Relaxed surfaces of SrCaO4 (C2)

Miller indices refer to the conventional cell with roughly a = 6.9 Å, b = 3.7 Å, c = 7.2 Å, beta = 118.2°. A slab's termination, or an adsorbate's site, needn't be the most stable one. Unless it was free, the lattice is the bulk crystal's, which may come from another functional.

A (20-1) slab (6 Ca, 24 O and 6 Sr atoms), relaxed in r2SCAN with the first 14 atoms held:
36
Lattice="3.73 0 0 0 12.7202 0 0 0 25.9104" pbc="T T F"
Sr 3.729 6.324 11.203
Sr 1.864 12.684 11.203
O 2.614 4.097 11.731
O 0.749 10.457 11.731
O 1.873 5.165 12.465
O 0.008 11.525 12.465
Ca 0.755 3.126 12.955
Ca 2.62 9.486 12.955
O 1.873 1.087 13.445
O 0.008 7.447 13.445
O 2.614 2.155 14.18
O 0.749 8.515 14.18
Sr 1.864 6.288 14.707
Sr 3.729 12.648 14.707
O 1.781 1.554 7.726
Sr 3.649 0.086 7.815
O 0.875 2.72 7.866
O 2.612 10.464 8.235
O 1.894 11.517 9.024
Ca 2.659 2.89 9.282
Ca 0.775 9.529 9.52
O 1.863 7.438 9.9
O 3.718 1.075 10.109
O 0.781 2.186 10.702
O 2.576 8.485 10.712
O 0.781 4.066 15.208
O 2.576 10.488 15.198
O 3.718 5.177 15.801
O 1.863 11.535 16.011
Ca 0.775 9.443 16.391
Ca 2.659 3.362 16.628
O 1.894 7.455 16.886
O 2.612 8.508 17.676
O 0.875 3.533 18.045
Sr 3.649 6.166 18.096
O 1.781 4.698 18.184

A (20-1) slab with F added as an adsorbate (12 Ca, 1 F, 48 O and 12 Sr atoms, net moment 1 μB), relaxed in r2SCAN with the first 50 atoms held:
73
Lattice="7.46 0 0 0 12.7202 0 0 0 25.9104" pbc="T T F"
O 1.781 1.554 6.476
O 5.511 1.554 6.476
Sr 3.649 0.086 6.565
Sr 7.379 0.086 6.565
O 0.875 2.72 6.616
O 4.605 2.72 6.616
O 2.612 10.464 6.985
O 6.342 10.464 6.985
O 1.894 11.517 7.774
O 5.624 11.517 7.774
Ca 2.659 2.89 8.032
Ca 6.389 2.89 8.032
Ca 0.775 9.529 8.27
Ca 4.505 9.529 8.27
O 1.863 7.438 8.65
O 5.593 7.438 8.65
O 3.718 1.075 8.859
O 7.448 1.075 8.859
O 0.781 2.186 9.452
O 4.511 2.186 9.452
O 2.576 8.485 9.462
O 6.306 8.485 9.462
Sr 3.729 6.324 9.953
Sr 7.459 6.324 9.953
Sr 1.864 12.684 9.953
Sr 5.594 12.684 9.953
O 2.614 4.097 10.481
O 6.344 4.097 10.481
O 0.749 10.457 10.481
O 4.479 10.457 10.481
O 1.873 5.165 11.215
O 5.603 5.165 11.215
O 0.008 11.525 11.215
O 3.738 11.525 11.215
Ca 0.755 3.126 11.705
Ca 4.485 3.126 11.705
Ca 2.62 9.486 11.705
Ca 6.35 9.486 11.705
O 1.873 1.087 12.195
O 5.603 1.087 12.195
O 0.008 7.447 12.195
O 3.738 7.447 12.195
O 2.614 2.155 12.93
O 6.344 2.155 12.93
O 0.749 8.515 12.93
O 4.479 8.515 12.93
Sr 1.864 6.288 13.457
Sr 5.594 6.288 13.457
Sr 3.729 12.648 13.457
Sr 7.459 12.648 13.457
O 4.474 4.148 13.926
O 6.356 10.385 13.927
O 2.587 10.417 13.962
O 0.767 3.986 14.054
O 7.435 5.103 14.63
O 3.695 5.217 14.59
O 5.636 11.447 14.702
O 1.838 11.47 14.73
Ca 0.768 9.44 15.121
Ca 4.5 9.466 15.123
F 4.448 1.55 15.192
Ca 2.839 3.142 15.223
Ca 6.117 3.221 15.337
O 5.611 7.468 15.64
O 1.875 7.36 15.67
O 2.566 8.418 16.474
O 6.311 8.518 16.451
O 1.024 3.202 16.744
Sr 3.725 6.127 16.838
Sr 7.375 6.291 16.818
O 1.615 4.393 16.93
O 4.546 3.807 16.963
O 5.67 4.755 17.036

A (20-1) slab with F added as an adsorbate (12 Ca, 1 F, 48 O and 12 Sr atoms, net moment 1 μB), relaxed in r2SCAN with the first 50 atoms held:
73
Lattice="7.46 0 0 0 12.7202 0 0 0 25.9104" pbc="T T F"
O 1.781 1.554 6.476
O 5.511 1.554 6.476
Sr 3.649 0.086 6.565
Sr 7.379 0.086 6.565
O 0.875 2.72 6.616
O 4.605 2.72 6.616
O 2.612 10.464 6.985
O 6.342 10.464 6.985
O 1.894 11.517 7.774
O 5.624 11.517 7.774
Ca 2.659 2.89 8.032
Ca 6.389 2.89 8.032
Ca 0.775 9.529 8.27
Ca 4.505 9.529 8.27
O 1.863 7.438 8.65
O 5.593 7.438 8.65
O 3.718 1.075 8.859
O 7.448 1.075 8.859
O 0.781 2.186 9.452
O 4.511 2.186 9.452
O 2.576 8.485 9.462
O 6.306 8.485 9.462
Sr 3.729 6.324 9.953
Sr 7.459 6.324 9.953
Sr 1.864 12.684 9.953
Sr 5.594 12.684 9.953
O 2.614 4.097 10.481
O 6.344 4.097 10.481
O 0.749 10.457 10.481
O 4.479 10.457 10.481
O 1.873 5.165 11.215
O 5.603 5.165 11.215
O 0.008 11.525 11.215
O 3.738 11.525 11.215
Ca 0.755 3.126 11.705
Ca 4.485 3.126 11.705
Ca 2.62 9.486 11.705
Ca 6.35 9.486 11.705
O 1.873 1.087 12.195
O 5.603 1.087 12.195
O 0.008 7.447 12.195
O 3.738 7.447 12.195
O 2.614 2.155 12.93
O 6.344 2.155 12.93
O 0.749 8.515 12.93
O 4.479 8.515 12.93
Sr 1.864 6.288 13.457
Sr 5.594 6.288 13.457
Sr 3.729 12.648 13.457
Sr 7.459 12.648 13.457
O 6.394 10.338 13.924
O 0.692 4.048 13.965
O 4.519 4.072 14.02
O 2.599 10.438 13.963
O 3.718 5.167 14.634
O 7.433 5.182 14.591
O 5.637 11.41 14.638
O 1.85 11.494 14.727
Ca 0.786 9.444 15.133
Ca 4.541 9.437 15.117
Ca 2.52 3.307 15.232
O 5.149 1.195 15.374
Ca 6.314 3.314 15.418
O 5.707 7.421 15.617
O 1.986 7.467 15.604
O 4.361 2.035 16.049
O 6.359 8.442 16.498
O 2.639 8.496 16.475
Sr 0.092 6.159 16.844
Sr 3.757 6.282 16.833
O 0.889 3.67 16.85
O 1.995 4.66 16.978
F 5.593 4.793 17.038

A (20-1) slab (12 Ca, 48 O and 12 Sr atoms), relaxed in r2SCAN with the first 50 atoms held:
72
Lattice="7.46 0 0 0 12.7202 0 0 0 25.9104" pbc="T T F"
O 1.781 1.554 6.476
O 5.511 1.554 6.476
Sr 3.649 0.086 6.565
Sr 7.379 0.086 6.565
O 0.875 2.72 6.616
O 4.605 2.72 6.616
O 2.612 10.464 6.985
O 6.342 10.464 6.985
O 1.894 11.517 7.774
O 5.624 11.517 7.774
Ca 2.659 2.89 8.032
Ca 6.389 2.89 8.032
Ca 0.775 9.529 8.27
Ca 4.505 9.529 8.27
O 1.863 7.438 8.65
O 5.593 7.438 8.65
O 3.718 1.075 8.859
O 7.448 1.075 8.859
O 0.781 2.186 9.452
O 4.511 2.186 9.452
O 2.576 8.485 9.462
O 6.306 8.485 9.462
Sr 3.729 6.324 9.953
Sr 7.459 6.324 9.953
Sr 1.864 12.684 9.953
Sr 5.594 12.684 9.953
O 2.614 4.097 10.481
O 6.344 4.097 10.481
O 0.749 10.457 10.481
O 4.479 10.457 10.481
O 1.873 5.165 11.215
O 5.603 5.165 11.215
O 0.008 11.525 11.215
O 3.738 11.525 11.215
Ca 0.755 3.126 11.705
Ca 4.485 3.126 11.705
Ca 2.62 9.486 11.705
Ca 6.35 9.486 11.705
O 1.873 1.087 12.195
O 5.603 1.087 12.195
O 0.008 7.447 12.195
O 3.738 7.447 12.195
O 2.614 2.155 12.93
O 6.344 2.155 12.93
O 0.749 8.515 12.93
O 4.479 8.515 12.93
Sr 1.864 6.288 13.457
Sr 5.594 6.288 13.457
Sr 3.729 12.648 13.457
Sr 7.459 12.648 13.457
O 2.577 10.487 13.949
O 6.302 10.491 13.945
O 0.775 4.071 13.958
O 4.517 4.059 13.965
O 3.72 5.174 14.545
O 7.447 5.179 14.562
O 1.862 11.534 14.76
O 5.592 11.537 14.761
Ca 0.775 9.446 15.138
Ca 4.5 9.445 15.144
Ca 2.655 3.361 15.362
Ca 6.397 3.371 15.405
O 1.898 7.452 15.631
O 5.626 7.466 15.631
O 2.606 8.497 16.439
O 6.341 8.526 16.414
O 0.891 3.467 16.785
O 4.6 3.595 16.826
Sr 3.643 6.131 16.848
Sr 7.386 6.216 16.842
O 1.743 4.679 16.917
O 5.546 4.73 16.951
